Relaxed structures: Ti6MnP2

In Ti6MnP2, one Ti atom in 18 (12-fold site) was replaced by V, Hf or W. All runs used one cell of 27 atoms, in which the atoms and the lattice relaxed.

Ti6MnP2 (P31m), relaxed in r2SCAN:
{"group": "P31m", "cell": {"a": 6.821, "c": 3.292}, "sites": [["Mn", "1a", 0, 0, 0.9999], ["P", "2b", "1/3", "2/3", 0.5], ["Ti", "3c", 0, 0.415, 0.0001], ["Ti", "3c", 0, 0.7465, 0.4999]]}

Ti6MnP2 (started in P31m), relaxed in PBEsol:
{"group": "P-62m", "cell": {"a": 6.774, "c": 3.247}, "sites": [["Mn", "1b", 0, 0, 0.5], ["P", "2c", "1/3", "2/3", 0], ["Ti", "3f", 0, 0.7453, 0], ["Ti", "3g", 0, 0.4153, 0.5]]}

Ti6MnP2 (P31m), relaxed in HSEsol (doubtful: the cell's symmetry or starting geometry may have kept it from a lower structure):
{"group": "P31m", "cell": {"a": 6.772, "c": 3.213}, "sites": [["Mn", "1a", 0, 0, 0.0004], ["P", "2b", "1/3", "2/3", 0.5], ["Ti", "3c", 0, 0.4138, 0.0003], ["Ti", "3c", 0, 0.7467, 0.4996]]}

Ti6MnP2 (P31m), relaxed in HSE06 (doubtful: the cell's symmetry or starting geometry may have kept it from a lower structure):
{"group": "P31m", "cell": {"a": 6.822, "c": 3.243}, "sites": [["Mn", "1a", 0, 0, 0.0004], ["P", "2b", "1/3", "2/3", 0.5], ["Ti", "3c", 0, 0.4135, 0.0003], ["Ti", "3c", 0, 0.7467, 0.4996]]}

V substituting for Ti (12-fold site) in Ti6MnP2 (P31m), 1 in 18, relaxed in r2SCAN:
27
Lattice="6.7881 0 3.2982 -3.3941 5.8765 3.2983 -3.3941 -5.8765 3.2983" pbc="T T T"
Ti -1.702 0 1.667
Ti -1.387 -2.437 3.297
Mn 0.015 0 3.301
Ti 2.855 0 3.28
Ti -1.387 2.437 3.297
Ti -2.526 -4.416 4.905
P 0.013 -3.919 4.945
P -3.375 -1.975 4.942
Ti -1.7 0 4.947
P -3.375 1.975 4.942
P 0.013 3.919 4.945
Ti -2.526 4.416 4.905
P 3.396 -1.951 4.955
Ti 0.855 -1.467 4.987
Ti 0.855 1.467 4.987
P 3.396 1.951 4.955
Ti 1.987 -3.455 6.588
Ti -1.412 -2.45 6.606
Ti -3.936 0 6.589
Ti 2.821 0 6.62
Ti -1.412 2.45 6.606
Ti 1.987 3.455 6.588
Mn -0.096 0 6.733
Ti 0.878 -1.505 8.248
V -1.794 0 8.229
Ti 0.878 1.505 8.248
Mn -0.112 0 9.758

V substituting for Ti (12-fold site) in Ti6MnP2 (P31m), 1 in 18, relaxed in PBEsol:
27
Lattice="6.7465 0 3.2475 -3.3736 5.8429 3.2481 -3.3736 -5.8429 3.2481" pbc="T T T"
Ti -1.383 -2.426 3.248
Mn 0.002 0 3.248
Ti 2.831 0 3.232
Ti -1.383 2.426 3.248
Ti -2.507 -4.379 4.843
Ti -2.507 4.379 4.843
P 0.015 -3.902 4.87
P -3.358 -1.963 4.868
P 3.374 -1.94 4.878
Ti 0.853 -1.469 4.9
Ti -1.704 0 4.878
Ti 5.04 0 4.877
Ti 0.853 1.469 4.9
P 3.374 1.94 4.878
P -3.358 1.963 4.868
P 0.015 3.902 4.87
Ti 1.975 -3.431 6.483
Ti -1.402 -2.434 6.507
Ti -3.918 0 6.491
Ti 2.805 0 6.516
Ti -1.402 2.434 6.507
Ti 1.975 3.431 6.483
Mn -0.082 0 6.619
Ti 0.875 -1.506 8.12
V -1.776 0 8.11
Ti 0.875 1.506 8.12
Mn -0.089 0 9.621

V substituting for Ti (12-fold site) in Ti6MnP2 (P31m), 1 in 18, relaxed in HSEsol (doubtful: the cells may differ in a second way, such as a distortion that only some of them made, so their differences needn't come from the stated change):
27
Lattice="6.7388 0 3.2221 -3.3706 5.8258 3.2246 -3.3706 -5.8258 3.2246" pbc="T T T"
Ti 0.865 -1.439 1.64
Ti 0.865 1.439 1.64
Ti -1.39 -2.403 3.24
Mn -0.168 0 3.243
Ti 2.821 0 3.185
Ti -1.39 2.403 3.24
Ti 5.057 0 4.726
P 0.017 -3.875 4.837
P -3.357 -1.958 4.843
P 3.389 -1.94 4.825
Ti 0.869 -1.448 4.795
Ti 0.869 1.448 4.795
P 3.389 1.94 4.825
P -3.357 1.958 4.843
P 0.017 3.875 4.837
Ti -1.706 0 4.967
Ti 1.991 -3.4 6.42
Ti 2.848 0 6.445
Ti 1.991 3.4 6.42
Ti -1.38 -2.408 6.463
Ti -3.947 0 6.483
Ti -1.38 2.408 6.463
Mn -0.077 0 6.565
V -1.774 0 8.044
Ti 0.865 -1.481 8.065
Ti 0.865 1.481 8.065
Mn -0.088 0 9.541

V substituting for Ti (12-fold site) in Ti6MnP2 (P31m), 1 in 18, relaxed in HSE06 (doubtful: the cells may differ in a second way, such as a distortion that only some of them made, so their differences needn't come from the stated change):
27
Lattice="6.7879 0 3.2543 -3.395 5.867 3.2564 -3.395 -5.867 3.2564" pbc="T T T"
Ti 0.871 -1.448 1.655
Ti 0.871 1.448 1.655
Ti 2.843 0 3.213
Ti -1.4 -2.415 3.273
Mn -0.171 0 3.278
Ti -1.4 2.415 3.273
Ti 0.877 -1.457 4.839
Ti 5.091 0 4.769
Ti 0.877 1.457 4.839
P 0.016 -3.9 4.885
P -3.382 -1.971 4.892
P 3.414 -1.954 4.872
P -3.382 1.971 4.892
P 3.414 1.954 4.872
P 0.016 3.9 4.885
Ti -1.722 0 5.02
Ti 2.005 -3.422 6.482
Ti -1.389 -2.422 6.528
Ti 2.869 0 6.506
Ti -1.389 2.422 6.528
Ti 2.005 3.422 6.482
Ti -3.976 0 6.553
Mn -0.071 0 6.631
Ti 0.87 -1.492 8.149
V -1.784 0 8.122
Ti 0.87 1.492 8.149
Mn -0.086 0 9.635

Hf substituting for Ti (12-fold site) in Ti6MnP2 (P31m), 1 in 18, relaxed in r2SCAN (doubtful: the cells may differ in a second way, such as a distortion that only some of them made, so their differences needn't come from the stated change):
27
Lattice="6.7675 0 3.3401 -3.3837 5.967 3.34 -3.3837 -5.967 3.34" pbc="T T T"
Ti 0.786 -1.547 1.687
Ti 0.786 1.547 1.687
Ti -1.441 -2.468 3.337
Mn 0.184 0 3.335
Ti -1.441 2.468 3.337
Ti 2.756 0 3.36
P -0.045 -3.948 5.012
P -3.394 -1.972 5.011
P 3.374 -1.979 5.006
Ti 0.804 -1.533 4.993
Ti -1.694 0 5.015
Ti 5.066 0 5.002
Ti 0.804 1.533 4.993
P -3.394 1.972 5.011
P 3.374 1.979 5.006
P -0.045 3.948 5.012
Mn 0.266 0 6.636
Ti 1.959 -3.466 6.693
Ti -1.425 -2.478 6.669
Mn -6.504 0 6.731
Ti -4.012 0 6.667
Ti 2.797 0 6.673
Ti -1.425 2.478 6.669
Ti 1.959 3.466 6.693
Ti 0.805 -1.531 8.351
Hf -1.703 0 8.355
Ti 0.805 1.531 8.351

Hf substituting for Ti (12-fold site) in Ti6MnP2 (P31m), 1 in 18, relaxed in PBEsol:
27
Lattice="6.7655 0 3.2696 -3.3832 5.9191 3.2707 -3.3832 -5.9191 3.2707" pbc="T T T"
Ti -1.439 -2.449 3.268
Mn 0.069 0 3.26
Ti 2.77 0 3.285
Ti -1.439 2.449 3.268
Ti -2.562 -4.378 4.933
P -0.041 -3.914 4.907
P -3.393 -1.954 4.909
P 3.376 -1.965 4.898
Ti 0.84 -1.52 4.88
Ti -1.71 0 4.925
Ti 5.048 0 4.884
Ti 0.84 1.52 4.88
P -3.393 1.954 4.909
P 3.376 1.965 4.898
P -0.041 3.914 4.907
Ti -2.562 4.378 4.933
Ti -1.42 -2.455 6.533
Ti -4.005 0 6.536
Mn 0.194 0 6.485
Ti 2.815 0 6.529
Ti -1.42 2.455 6.533
Ti 1.966 -3.436 6.55
Mn -6.569 0 6.609
Ti 1.966 3.436 6.55
Ti 0.832 -1.519 8.175
Hf -1.712 0 8.181
Ti 0.832 1.519 8.175

Hf substituting for Ti (12-fold site) in Ti6MnP2 (P31m), 1 in 18, relaxed in HSE06 (doubtful: the cells may differ in a second way, such as a distortion that only some of them made, so their differences needn't come from the stated change):
27
Lattice="6.7072 0 3.3455 -3.3533 5.9578 3.3449 -3.3533 -5.9578 3.3449" pbc="T T T"
Ti 0.743 -1.549 1.68
Ti 0.743 1.549 1.68
Ti -1.427 -2.469 3.343
Mn 0.278 0 3.341
Ti -1.427 2.469 3.343
Ti 2.704 0 3.365
P -0.051 -3.939 5.017
P -3.362 -1.97 5.02
P 3.34 -1.974 5.014
Ti 0.761 -1.539 5.007
Ti -1.659 0 5.02
Ti 5.038 0 5.009
Ti 0.761 1.539 5.007
P -3.362 1.97 5.02
P 3.34 1.974 5.014
P -0.051 3.939 5.017
Ti 1.94 -3.448 6.702
Ti -1.418 -2.488 6.681
Mn -6.383 0 6.717
Ti -3.989 0 6.673
Mn 0.341 0 6.67
Ti 2.754 0 6.688
Ti -1.418 2.488 6.681
Ti 1.94 3.448 6.702
Ti 0.776 -1.546 8.367
Hf -1.68 0 8.369
Ti 0.776 1.546 8.367

W substituting for Ti (12-fold site) in Ti6MnP2 (P31m), 1 in 18, relaxed in r2SCAN:
27
Lattice="6.8191 0 3.2866 -3.4098 5.9071 3.2871 -3.4098 -5.9071 3.2871" pbc="T T T"
Ti -1.409 -2.443 3.281
Mn -0.014 0 3.299
Ti 2.839 0 3.267
Ti -1.409 2.443 3.281
Ti -2.548 -4.424 4.915
P -0.011 -3.926 4.933
P -3.399 -1.976 4.925
P 3.409 -1.961 4.934
Ti 5.098 0 4.911
P -3.399 1.976 4.925
P 3.409 1.961 4.934
P -0.011 3.926 4.933
Ti -2.548 4.424 4.915
Ti 0.862 -1.495 4.956
Ti -1.724 0 4.957
Ti 0.862 1.495 4.956
Ti 1.991 -3.471 6.555
Ti -1.431 -2.457 6.598
Ti -3.978 0 6.587
Mn 0.009 0 6.634
Ti 2.843 0 6.58
Ti -1.431 2.457 6.598
Ti 1.991 3.471 6.555
Ti 0.88 -1.521 8.207
W -1.785 0 8.211
Ti 0.88 1.521 8.207
Mn 0.018 0 9.787

W substituting for Ti (12-fold site) in Ti6MnP2 (P31m), 1 in 18, relaxed in PBEsol:
27
Lattice="6.7745 0 3.2425 -3.3873 5.8691 3.2427 -3.3873 -5.8691 3.2427" pbc="T T T"
Ti -1.405 -2.433 3.237
Mn -0.006 0 3.25
Ti 2.82 0 3.229
Ti -1.405 2.433 3.237
Ti 5.053 0 4.848
Ti -2.525 -4.381 4.86
P -0.009 -3.903 4.867
P -3.382 -1.961 4.857
P 3.386 -1.952 4.868
Ti 0.861 -1.497 4.876
Ti -1.723 0 4.884
Ti 0.861 1.497 4.876
P -3.382 1.961 4.857
P 3.386 1.952 4.868
P -0.009 3.903 4.867
Ti -2.525 4.381 4.86
Ti 1.975 -3.446 6.47
Ti -1.421 -2.437 6.506
Ti -3.951 0 6.494
Mn 0.018 0 6.524
Ti 2.821 0 6.489
Ti -1.421 2.437 6.506
Ti 1.975 3.446 6.47
Ti 0.871 -1.511 8.098
W -1.767 0 8.105
Ti 0.871 1.511 8.098
Mn 0.031 0 9.682

W substituting for Ti (12-fold site) in Ti6MnP2 (P31m), 1 in 18, relaxed in HSE06 (doubtful: the cells may differ in a second way, such as a distortion that only some of them made, so their differences needn't come from the stated change):
27
Lattice="6.7454 0 3.2901 -3.3768 5.8807 3.2985 -3.3768 -5.8807 3.2985" pbc="T T T"
Ti 0.822 -1.449 1.751
Ti 0.822 1.449 1.751
Ti 2.815 0 3.232
Ti -1.432 -2.449 3.331
Mn -0.23 0 3.338
Ti -1.432 2.449 3.331
Ti 5.045 0 4.784
P 3.39 -1.956 4.92
Ti 0.857 -1.476 4.874
Ti 0.857 1.476 4.874
P 3.39 1.956 4.92
P -0.008 -3.903 4.953
P -3.377 -1.974 4.954
P -3.377 1.974 4.954
P -0.008 3.903 4.953
Ti -1.732 0 5.13
Ti 1.982 -3.425 6.531
Mn -6.592 0 6.529
Ti 1.982 3.425 6.531
Ti -1.41 -2.438 6.612
Mn 0.078 0 6.623
Ti 2.893 0 6.564
Ti -1.41 2.438 6.612
Ti -3.993 0 6.68
Ti 0.835 -1.505 8.198
W -1.719 0 8.237
Ti 0.835 1.505 8.198
